Relaxed structures from a DFT study of these cases:
- a regular Si-Si bond with added N near the interface of nitrided SiO2 on Si(001)
- a regular Si-Si bond near the interface of nitrided SiO2 on Si(001)

They can include metastable forms and reference structures, such as a clean host or a free molecule. Learned potentials proposed many of the starting structures, and made any amorphous part.

A periodic cell (H5N10O79Si169, net moment 1 μB), relaxed in r2SCAN:
263
Lattice="12.1738 0 0 0 12.1738 0 0.1774 0.0424 29.7856" pbc="T T T"
O 0.748 5.767 0.122
O 4.863 9.846 0.169
O 7.219 2.592 0.318
Si 10.705 11.717 0.338
Si 1.623 0.284 0.37
Si 4.036 5.377 0.547
Si 8.768 3.045 0.563
O 1.288 3.414 0.648
Si 10.77 7.883 0.593
Si 6.364 10.361 0.601
Si 5.785 1.91 0.665
Si 8.493 6.993 0.731
Si 3.416 9.278 0.718
Si 0.077 6.336 1.547
Si 9.794 1.252 1.737
Si 1.416 2.205 1.745
Si 10.942 9.871 1.816
Si 4.854 3.659 1.901
Si 8.613 4.96 1.889
Si 3.757 7.285 1.867
Si 7.347 8.64 1.902
Si 6.105 0.029 1.998
Si 2.42 10.93 1.97
Si 11.647 1.83 3.097
Si 10.563 5.433 3.084
Si 1.839 6.745 3.114
Si 8.027 0.604 3.213
Si 3.082 2.959 3.248
Si 6.738 4.313 3.194
Si 5.556 7.909 3.236
Si 9.162 9.278 3.245
Si 0.596 10.293 3.245
Si 4.243 11.629 3.296
Si 9.854 7.316 4.438
Si 0.032 0.015 4.528
Si 7.373 2.461 4.528
Si 11.055 3.637 4.514
Si 2.427 4.873 4.478
Si 6.144 6.094 4.593
Si 1.25 8.492 4.58
Si 4.895 9.746 4.566
Si 3.696 1.231 4.683
Si 8.571 11.017 4.66
Si 1.833 0.602 5.949
Si 5.569 1.839 5.94
Si 9.204 3.062 5.878
Si 0.66 4.261 5.902
Si 4.266 5.472 5.871
Si 8.023 6.706 5.859
Si 11.597 7.906 5.909
Si 3.083 9.117 5.922
Si 6.717 10.363 5.937
Si 10.425 11.599 5.955
Si 8.594 4.888 7.246
Si 7.372 8.515 7.246
Si 9.794 1.253 7.279
Si 1.253 2.449 7.284
Si 4.903 3.667 7.261
Si 12.212 6.084 7.259
Si 3.687 7.283 7.268
Si 11.015 9.737 7.278
Si 2.463 10.936 7.282
Si 6.128 12.179 7.304
Si 7.974 0.604 8.629
Si 11.609 1.849 8.646
Si 3.083 3.047 8.639
Si 6.74 4.281 8.595
Si 10.4 5.493 8.626
Si 1.859 6.683 8.627
Si 5.536 7.892 8.604
Si 9.181 9.129 8.626
Si 4.288 11.561 8.639
Si 0.664 10.312 8.654
Si 7.35 2.445 9.946
Si 3.666 1.211 9.991
Si 11.015 3.688 9.986
Si 2.478 4.878 10.006
Si 6.135 6.084 9.988
Si 9.784 7.307 9.998
Si 1.254 8.478 10.021
Si 4.896 9.712 9.974
Si 8.572 10.946 9.987
Si 12.224 12.165 9.966
Si 5.518 1.834 11.297
Si 9.177 3.072 11.297
Si 7.959 6.671 11.348
Si 6.73 10.32 11.321
Si 10.422 11.536 11.324
Si 1.846 0.586 11.367
Si 0.655 4.262 11.375
Si 4.296 5.523 11.366
Si 11.598 7.879 11.391
Si 3.084 9.093 11.369
Si 9.832 1.241 12.586
Si 4.936 3.668 12.646
Si 6.086 12.162 12.63
Si 1.263 2.425 12.72
Si 8.569 4.845 12.716
Si 7.314 8.486 12.689
Si 11.002 9.726 12.728
Si 2.419 10.904 12.713
Si 12.195 6.05 12.773
Si 3.703 7.324 12.806
Si 7.99 0.647 13.854
Si 3.146 3.038 14.01
Si 9.153 9.068 14.009
Si 4.259 11.528 14.01
Si 11.591 1.786 14.073
Si 6.716 4.278 14.057
Si 10.379 5.348 14.139
Si 1.831 6.697 14.137
Si 5.556 7.952 14.175
Si 0.629 10.288 14.159
Si 8.508 10.994 15.171
Si 3.716 1.196 15.339
Si 7.317 2.392 15.274
Si 2.506 4.814 15.383
Si 9.778 7.231 15.373
Si 6.16 6.047 15.502
Si 4.973 9.865 15.519
Si 12.183 12.149 15.47
Si 10.947 3.506 15.559
Si 1.211 8.478 15.593
Si 5.718 1.267 16.554
Si 6.641 11.237 16.605
Si 1.828 0.872 16.714
Si 0.835 3.832 16.714
Si 10.156 11.774 16.66
Si 9.096 2.54 16.799
Si 4.171 5.796 16.75
Si 7.917 7.001 16.75
Si 3.224 8.882 16.797
H 10.872 9.368 16.79
Si 11.41 7.992 16.856
O 3.733 7.344 17.018
O 7.284 8.538 17.003
O 1.349 2.356 17.239
N 9.277 0.926 17.288
H 5.572 1.817 17.929
O 0.739 4.828 17.991
O 2.287 12.132 17.986
O 8.722 3.443 18.135
N 7.272 10.937 18.226
N 10.037 10.961 18.158
O 4.244 5.171 18.259
N 3.105 9.522 18.421
O 0.488 10.309 18.394
Si 7.15 9.243 18.495
Si 1.988 10.762 18.812
Si 8.626 11.951 18.815
Si 8.404 6.758 19.049
O 5.679 8.858 19.052
Si 11.254 10.452 19.208
Si 11.198 7.449 19.252
O 8.225 8.376 19.377
O 8.071 1.235 19.494
Si 8.245 2.822 19.578
Si 0.846 5.212 19.559
O 7.11 5.99 19.626
Si 4.173 8.809 19.6
N 9.941 6.225 19.677
O 0.446 6.78 19.698
Si 3.812 5.661 19.759
O 3.76 7.269 19.898
O 6.793 3.423 19.998
O 2.352 5.03 20.105
N 11.015 8.954 20.101
O 11.873 4.361 20.32
O 11.404 11.673 20.296
O 2.008 11.039 20.4
O 8.839 11.304 20.369
Si 6.513 4.879 20.629
Si 10.351 4.837 20.719
N 9.35 3.387 20.804
O 4.919 5.072 20.778
O 4.097 9.659 20.984
Si 10.1 11.723 21.279
Si 2.935 10.582 21.64
Si 10.701 9.03 21.803
O 9.92 0.946 22.002
O 7.356 5.11 21.995
Si 9.326 2.41 22.269
O 10.501 5.389 22.261
O 9.394 8.196 22.268
O 10.407 10.541 22.331
O 3.462 11.947 22.322
O 11.981 8.514 22.662
O 2.163 9.688 22.734
O 7.866 2.226 23
O 5.848 0.507 23.091
O 10.37 3.034 23.326
Si 10.988 4.505 23.532
O 5.458 5.554 23.532
Si 7.053 5.692 23.463
Si 4.311 0.322 23.565
O 0.424 4.441 23.61
Si 0.947 9.131 23.623
O 7.43 7.252 23.668
Si 8.753 8.193 23.763
Si 6.998 1.244 23.968
O 2.897 5.239 24.014
O 3.855 1.776 24.161
O 8.406 9.683 24.32
O 7.936 0.108 24.586
O 7.793 4.782 24.581
O 1.426 7.938 24.607
O 0.415 10.327 24.562
Si 1.568 4.64 24.718
Si 4.359 5.437 24.673
H 9.702 7.575 24.683
O 4.165 11.399 24.752
O 10.385 5.042 24.931
O 10.314 11.479 25.08
O 6.197 1.985 25.218
Si 8.757 11.03 25.152
Si 4.636 2.463 25.436
O 4.645 4.084 25.52
O 1.867 3.292 25.554
O 4.479 6.79 25.552
Si 8.993 4.642 25.662
Si 11.683 10.939 25.733
O 1.101 5.659 25.861
O 5.364 9.383 25.907
Si 0.896 7.231 25.962
Si 4.364 10.649 26.15
O 11.499 7.433 26.243
O 9.069 3.141 26.267
Si 5.257 7.861 26.488
O 0.372 12.063 26.506
O 2.979 10.006 26.719
O 8.389 10.783 26.708
O 6.733 7.34 26.813
N 3.775 2.036 26.897
O 8.739 5.653 26.879
O 11.265 9.885 26.881
Si 2.294 2.929 27.074
O 1.698 7.776 27.243
O 9.209 8.207 27.265
Si 10.809 8.415 27.316
O 4.863 11.739 27.261
O 10.805 1.488 27.5
Si 8.149 7.009 27.493
Si 9.403 2.268 27.595
Si 2.862 8.744 27.739
Si 12.253 0.849 27.775
H 7.274 1.348 27.784
O 1.164 2.026 27.76
O 4.298 7.973 27.796
N 8.239 1.054 27.873
Si 4.213 0.841 28.045
O 2.349 4.244 28.049
Si 8.451 11.553 28.125
O 9.545 3.316 28.845
O 11.343 8.122 28.802
O 9.869 11.323 28.906
O 2.956 0.404 28.976
O 5.35 1.48 29.008
O 7.302 10.847 29.023
O 7.93 6.796 29.068
H 5.126 5.614 29.176
O 2.546 9.199 29.246
N 0.219 0.103 29.356
Si 2.094 4.697 29.6

A periodic cell (H5N10O79Si169, charge +1), relaxed in r2SCAN:
263
Lattice="12.1738 0 0 0 12.1738 0 0.1774 0.0424 29.7856" pbc="T T T"
O 0.744 5.77 0.133
O 4.859 9.859 0.171
O 7.206 2.603 0.305
Si 10.692 11.733 0.332
Si 1.606 0.297 0.37
Si 8.755 3.06 0.548
Si 4.032 5.396 0.548
O 1.301 3.413 0.63
Si 10.768 7.884 0.597
Si 6.356 10.378 0.61
Si 5.775 1.921 0.665
Si 8.485 7.003 0.72
Si 3.416 9.286 0.727
Si 0.074 6.345 1.557
Si 9.784 1.274 1.729
Si 1.407 2.221 1.745
Si 10.939 9.886 1.803
Si 4.846 3.675 1.899
Si 8.602 4.975 1.88
Si 3.755 7.3 1.878
Si 7.343 8.654 1.894
Si 6.098 0.049 2.005
Si 2.413 10.947 1.966
Si 11.633 1.863 3.094
Si 10.549 5.455 3.083
Si 1.834 6.77 3.121
Si 8.019 0.638 3.215
Si 3.07 2.987 3.25
Si 6.727 4.341 3.193
Si 5.553 7.936 3.241
Si 9.157 9.302 3.235
Si 0.587 10.319 3.242
Si 4.232 11.661 3.3
Si 9.845 7.345 4.433
Si 12.199 0.046 4.521
Si 7.367 2.497 4.531
Si 11.039 3.668 4.516
Si 2.419 4.901 4.483
Si 6.138 6.124 4.597
Si 1.242 8.523 4.58
Si 4.888 9.778 4.566
Si 3.692 1.268 4.691
Si 8.57 11.046 4.651
Si 1.823 0.643 5.947
Si 9.193 3.106 5.887
Si 0.641 4.305 5.902
Si 4.256 5.512 5.877
Si 8.017 6.746 5.859
Si 11.584 7.943 5.906
Si 3.074 9.154 5.923
Si 6.713 10.405 5.932
Si 5.564 1.892 5.953
Si 10.418 11.638 5.95
Si 7.365 8.559 7.242
Si 6.128 0.048 7.3
Si 9.79 1.293 7.277
Si 1.238 2.497 7.275
Si 4.907 3.728 7.283
Si 8.587 4.938 7.259
Si 12.195 6.131 7.265
Si 3.672 7.322 7.274
Si 11.006 9.778 7.274
Si 2.454 10.977 7.28
Si 7.969 0.66 8.629
Si 11.601 1.9 8.645
Si 3.063 3.109 8.623
Si 6.746 4.363 8.634
Si 10.388 5.55 8.644
Si 1.835 6.74 8.638
Si 5.528 7.937 8.598
Si 9.17 9.182 8.625
Si 4.283 11.603 8.628
Si 0.648 10.364 8.653
Si 12.213 0.044 9.967
Si 3.642 1.265 9.951
Si 7.35 2.501 9.953
Si 11.012 3.737 9.991
Si 2.467 4.936 10.005
Si 6.15 6.185 10.041
Si 9.773 7.376 10.017
Si 1.234 8.544 10.038
Si 4.893 9.75 9.962
Si 8.563 11.002 9.986
Si 5.475 1.902 11.246
Si 1.849 0.627 11.348
Si 9.175 3.142 11.31
Si 6.714 10.375 11.308
Si 10.403 11.607 11.327
Si 0.654 4.306 11.378
Si 4.286 5.596 11.363
Si 7.978 6.816 11.437
Si 11.574 7.956 11.417
Si 3.085 9.14 11.366
Si 5.986 0.035 12.553
Si 9.806 1.298 12.611
Si 4.909 3.725 12.611
Si 1.27 2.448 12.711
Si 8.569 4.926 12.732
Si 2.443 10.956 12.71
Si 12.2 6.111 12.76
Si 3.708 7.391 12.82
Si 7.364 8.682 12.819
Si 10.99 9.829 12.765
Si 7.808 0.826 13.711
Si 3.151 3.078 13.991
Si 6.669 4.373 14.01
Si 4.252 11.58 14.04
Si 11.605 1.813 14.058
Si 10.392 5.449 14.133
Si 1.833 6.726 14.137
Si 0.674 10.288 14.138
Si 5.56 8.044 14.203
Si 9.199 9.388 14.215
Si 7.181 2.487 15.237
Si 3.735 1.263 15.356
Si 2.498 4.833 15.369
Si 9.792 7.363 15.38
Si 8.354 11.553 15.378
Si 0.16 12.169 15.444
Si 10.99 3.559 15.51
Si 6.137 6.104 15.471
Si 1.205 8.491 15.604
Si 4.936 9.919 15.572
N 9.286 0.658 16.387
Si 9.125 2.435 16.468
Si 1.904 0.906 16.75
Si 5.673 1.354 16.654
Si 0.849 3.842 16.709
Si 4.163 5.81 16.717
Si 7.934 6.975 16.701
Si 3.198 8.881 16.824
Si 6.524 11.282 16.786
Si 11.422 8.024 16.907
H 10.901 9.421 16.911
Si 10.519 11.798 16.864
O 3.714 7.348 17.038
O 7.251 8.488 17.005
O 1.343 2.363 17.276
H 5.505 2.022 17.971
O 8.951 3.057 18.006
O 0.742 4.859 17.972
O 2.337 12.118 18.004
O 4.249 5.14 18.203
N 10.061 11.13 18.341
N 7.226 10.779 18.369
Si 7.069 9.068 18.521
N 3.056 9.467 18.47
O 0.464 10.393 18.46
Si 2.008 10.767 18.85
Si 8.439 6.637 18.992
O 5.606 8.701 19.059
Si 8.527 11.591 19.131
O 8.276 1.007 19.341
Si 11.23 7.392 19.282
O 8.18 8.237 19.389
Si 11.296 10.429 19.367
Si 8.4 2.622 19.477
O 7.186 5.773 19.513
Si 0.877 5.158 19.555
N 9.978 6.138 19.641
Si 4.106 8.7 19.639
Si 3.842 5.547 19.729
O 0.468 6.724 19.755
O 6.933 3.221 19.872
O 3.741 7.15 19.95
O 2.382 4.916 20.076
N 11.03 8.903 20.162
O 11.911 4.271 20.286
O 2.017 11.031 20.435
Si 6.583 4.674 20.53
O 11.378 11.616 20.478
O 8.801 11.053 20.639
Si 10.389 4.731 20.682
O 4.986 4.87 20.654
N 9.421 3.236 20.75
O 4.069 9.581 21.001
Si 10.098 11.594 21.489
Si 2.951 10.554 21.67
O 7.36 4.959 21.925
Si 10.762 8.918 21.898
O 9.821 0.838 22.101
O 10.501 5.296 22.213
Si 9.317 2.353 22.291
O 9.446 8.099 22.323
O 3.505 11.923 22.31
O 10.491 10.416 22.494
O 12.066 8.399 22.696
O 2.171 9.69 22.772
O 7.853 2.217 23.011
O 5.859 0.482 23.099
O 10.395 2.972 23.305
O 5.438 5.471 23.443
Si 7.034 5.615 23.373
Si 11 4.453 23.514
O 7.38 7.193 23.525
Si 4.32 0.306 23.577
O 0.433 4.408 23.589
Si 0.991 9.086 23.677
Si 8.695 8.12 23.776
Si 7.001 1.216 23.991
O 2.893 5.239 24.01
O 3.867 1.765 24.154
O 8.374 9.625 24.317
O 7.791 4.769 24.528
O 7.949 0.067 24.567
Si 4.375 5.416 24.632
O 0.402 10.265 24.596
Si 1.57 4.625 24.709
O 1.514 7.915 24.652
H 9.558 7.466 24.751
O 4.142 11.388 24.757
O 10.376 5.011 24.889
O 10.298 11.407 25.089
O 6.198 1.953 25.234
Si 8.737 10.974 25.163
Si 4.637 2.452 25.439
O 1.885 3.282 25.542
O 4.663 4.074 25.494
O 4.546 6.781 25.482
Si 8.978 4.632 25.63
O 1.061 5.63 25.846
Si 11.678 10.912 25.76
O 5.362 9.385 25.892
Si 0.916 7.206 25.982
O 9.049 3.135 26.24
O 11.519 7.468 26.21
Si 4.347 10.635 26.156
Si 5.277 7.854 26.456
O 0.356 12.071 26.488
O 2.971 9.965 26.715
O 8.36 10.757 26.716
O 8.736 5.653 26.837
O 6.762 7.361 26.778
N 3.775 2.038 26.897
O 11.285 9.892 26.944
Si 2.294 2.933 27.073
O 1.715 7.714 27.277
O 9.232 8.2 27.257
Si 10.829 8.406 27.327
O 4.836 11.73 27.263
O 10.793 1.497 27.478
Si 8.164 7.009 27.475
Si 9.387 2.27 27.578
O 1.152 2.034 27.741
Si 2.876 8.705 27.744
Si 12.241 0.858 27.763
N 8.225 1.053 27.845
H 7.259 1.35 27.776
O 4.313 7.936 27.761
O 2.346 4.254 28.04
Si 4.203 0.84 28.05
Si 8.435 11.556 28.124
O 9.522 3.323 28.823
O 11.359 8.07 28.802
O 9.854 11.338 28.9
O 2.937 0.419 28.974
O 5.341 1.475 29.011
O 7.941 6.79 29.048
O 7.285 10.867 29.029
H 5.129 5.639 29.183
O 2.566 9.176 29.244
N 0.205 0.119 29.346
Si 2.094 4.709 29.595

A periodic cell (H5N10O79Si169, net moment 1 μB), relaxed in r2SCAN:
263
Lattice="12.1738 0 0 0 12.1738 0 0.1774 0.0424 29.7856" pbc="T T T"
O 0.749 5.764 0.126
O 4.867 9.833 0.165
O 7.224 2.58 0.31
Si 10.703 11.704 0.334
Si 1.621 0.276 0.366
Si 8.774 3.033 0.563
Si 4.035 5.366 0.551
Si 10.764 7.873 0.594
Si 6.367 10.349 0.606
Si 5.789 1.903 0.666
O 1.28 3.405 0.654
Si 8.488 6.985 0.735
Si 3.417 9.27 0.716
Si 0.076 6.331 1.553
Si 9.799 1.239 1.737
Si 1.416 2.192 1.746
Si 10.947 9.86 1.816
Si 4.861 3.65 1.903
Si 8.618 4.95 1.887
Si 3.76 7.278 1.868
Si 7.354 8.632 1.913
Si 6.111 0.02 1.999
Si 2.425 10.923 1.969
Si 11.651 1.817 3.103
Si 10.567 5.424 3.091
Si 1.844 6.737 3.119
Si 8.035 0.592 3.219
Si 3.087 2.947 3.247
Si 6.747 4.303 3.198
Si 5.561 7.898 3.242
Si 0.603 10.281 3.248
Si 9.174 9.265 3.257
Si 4.251 11.618 3.3
Si 7.387 2.451 4.532
Si 11.063 3.628 4.52
Si 2.436 4.86 4.479
Si 9.87 7.304 4.456
Si 0.042 12.176 4.535
Si 6.157 6.084 4.599
Si 1.261 8.483 4.589
Si 4.907 9.736 4.572
Si 3.709 1.223 4.684
Si 8.585 11.006 4.669
Si 5.583 1.83 5.945
Si 9.218 3.052 5.89
Si 0.671 4.253 5.91
Si 4.278 5.456 5.873
Si 8.036 6.696 5.873
Si 11.62 7.888 5.932
Si 3.097 9.108 5.93
Si 6.73 10.35 5.949
Si 1.847 0.599 5.951
Si 10.439 11.584 5.968
Si 9.814 1.241 7.29
Si 1.268 2.445 7.291
Si 4.924 3.656 7.269
Si 8.614 4.879 7.263
Si 0.07 6.066 7.293
Si 3.702 7.264 7.269
Si 7.385 8.502 7.265
Si 11.032 9.722 7.296
Si 2.485 10.937 7.283
Si 6.147 12.17 7.312
Si 7.994 0.594 8.64
Si 3.103 3.041 8.643
Si 6.762 4.269 8.612
Si 5.542 7.864 8.613
Si 9.196 9.113 8.649
Si 4.306 11.557 8.647
Si 11.629 1.842 8.659
Si 10.423 5.479 8.652
Si 1.905 6.663 8.668
Si 0.689 10.314 8.655
Si 3.684 1.214 9.996
Si 7.381 2.433 9.963
Si 11.045 3.672 10.015
Si 6.158 6.065 10.013
Si 9.802 7.291 10.031
Si 1.288 8.488 10.023
Si 4.898 9.688 9.964
Si 8.588 10.936 10.005
Si 0.076 12.16 9.979
Si 2.554 4.854 10.056
Si 5.54 1.824 11.295
Si 9.204 3.054 11.33
Si 6.726 10.271 11.301
Si 10.441 11.547 11.337
Si 1.871 0.589 11.378
Si 0.703 4.262 11.382
Si 7.975 6.639 11.387
Si 11.63 7.919 11.387
Si 3.101 9.091 11.396
Si 4.393 5.463 11.461
Si 9.849 1.229 12.636
Si 6.032 12.107 12.569
Si 1.314 2.435 12.738
Si 0.095 6.097 12.73
Si 7.325 8.463 12.705
Si 2.409 10.908 12.745
Si 5.104 3.598 12.78
Si 8.61 4.816 12.771
Si 3.741 7.314 12.826
Si 11.007 9.749 12.754
Si 7.938 0.482 13.741
Si 3.222 3.03 14.027
Si 9.153 9.062 14.024
Si 4.259 11.509 14.027
Si 11.633 1.849 14.085
Si 10.455 5.461 14.073
Si 1.86 6.722 14.148
Si 5.593 7.889 14.206
Si 0.593 10.367 14.207
Si 6.954 4.073 14.289
Si 8.412 10.927 15.192
Si 3.734 1.182 15.372
Si 2.629 4.855 15.368
Si 9.795 7.26 15.379
Si 12.129 0.074 15.55
Si 7.58 1.965 15.456
Si 11.174 3.72 15.469
Si 4.94 9.814 15.529
Si 6.237 5.967 15.555
Si 1.18 8.519 15.589
N 9.036 1.478 16.431
Si 9.923 12.08 16.499
Si 5.717 1.202 16.629
Si 1.835 0.931 16.748
Si 0.987 3.934 16.699
Si 6.556 11.164 16.663
Si 4.229 5.824 16.768
Si 7.952 6.985 16.761
Si 3.171 8.877 16.802
Si 11.376 8.082 16.865
H 10.779 9.449 16.898
O 3.73 7.357 17.045
O 7.275 8.508 17.032
Si 9.92 2.752 17.169
O 1.438 2.448 17.264
H 5.589 1.743 18.008
O 0.762 4.929 17.973
O 2.306 12.187 18.027
N 9.899 11.435 18.147
O 8.87 3.55 18.187
O 4.231 5.184 18.276
O 0.38 10.524 18.33
N 7.161 10.846 18.332
N 2.98 9.512 18.431
Si 7.038 9.141 18.529
Si 1.916 10.816 18.808
O 5.552 8.768 19.01
Si 8.433 11.777 19.039
Si 8.393 6.731 19.06
Si 11.14 10.656 19.12
Si 11.173 7.519 19.224
O 8.186 1.219 19.263
O 8.11 8.326 19.448
Si 8.307 2.819 19.548
Si 0.829 5.278 19.549
O 7.121 5.891 19.588
Si 4.058 8.787 19.598
N 9.937 6.269 19.705
O 0.411 6.848 19.716
Si 3.786 5.646 19.775
O 6.825 3.342 19.966
O 3.685 7.251 19.955
N 10.928 9.091 19.989
O 2.318 5.038 20.123
O 11.858 4.401 20.29
O 11.286 11.781 20.301
O 1.914 11.028 20.412
Si 6.507 4.805 20.604
O 8.725 11.251 20.552
Si 10.348 4.861 20.724
N 9.358 3.374 20.822
O 4.915 5.016 20.755
O 4.044 9.685 20.953
Si 10.06 11.748 21.362
Si 2.891 10.603 21.632
Si 10.709 9.084 21.729
O 7.335 5.049 21.977
O 9.823 0.958 22.067
O 9.409 8.249 22.207
Si 9.288 2.448 22.317
O 10.485 5.389 22.274
O 3.438 11.971 22.296
O 10.461 10.567 22.363
O 12.018 8.535 22.519
O 2.168 9.711 22.758
O 7.823 2.264 23.029
O 5.826 0.529 23.071
O 10.354 3.048 23.357
Si 7.059 5.678 23.437
Si 4.288 0.334 23.55
O 5.461 5.582 23.519
O 0.412 4.457 23.622
Si 10.978 4.52 23.555
O 7.481 7.231 23.601
Si 0.918 9.126 23.579
Si 8.781 8.204 23.711
Si 6.969 1.246 23.977
O 2.897 5.235 23.995
O 3.836 1.784 24.155
O 8.404 9.678 24.293
O 0.349 10.298 24.525
O 7.908 0.095 24.561
O 7.789 4.775 24.567
H 9.755 7.597 24.612
O 1.355 7.913 24.555
Si 1.573 4.648 24.718
Si 4.358 5.444 24.656
O 4.156 11.403 24.729
O 10.369 5.058 24.948
Si 8.735 11.024 25.145
O 10.286 11.491 25.077
O 6.172 1.968 25.231
Si 4.615 2.466 25.436
O 4.649 4.089 25.497
O 4.463 6.798 25.534
O 1.867 3.298 25.551
Si 8.974 4.636 25.669
Si 11.653 10.925 25.718
O 1.124 5.669 25.866
Si 0.873 7.236 25.945
O 5.349 9.389 25.89
Si 4.357 10.662 26.135
O 11.476 7.406 26.243
O 9.062 3.133 26.263
Si 5.238 7.868 26.476
O 0.359 12.035 26.491
O 2.972 10.03 26.712
O 8.366 10.772 26.698
O 6.71 7.341 26.806
N 3.766 2.044 26.898
O 8.694 5.636 26.886
O 11.233 9.864 26.855
Si 2.28 2.927 27.076
O 1.671 7.825 27.206
O 9.187 8.189 27.244
O 4.863 11.754 27.239
Si 10.787 8.396 27.31
O 10.798 1.468 27.478
Si 8.121 7.004 27.496
Si 9.4 2.253 27.591
O 1.151 2.008 27.736
Si 2.846 8.765 27.729
Si 12.245 0.826 27.762
H 7.268 1.339 27.801
O 4.273 7.979 27.776
N 8.234 1.04 27.863
Si 4.212 0.845 28.043
O 2.33 4.235 28.055
Si 8.445 11.539 28.121
O 9.55 3.297 28.841
O 11.322 8.116 28.795
O 9.868 11.31 28.894
O 2.953 0.401 28.967
O 5.349 1.477 29.006
O 7.301 10.832 29.022
O 7.912 6.804 29.072
H 5.114 5.604 29.17
O 2.543 9.202 29.242
N 0.217 0.088 29.344
Si 2.089 4.688 29.61
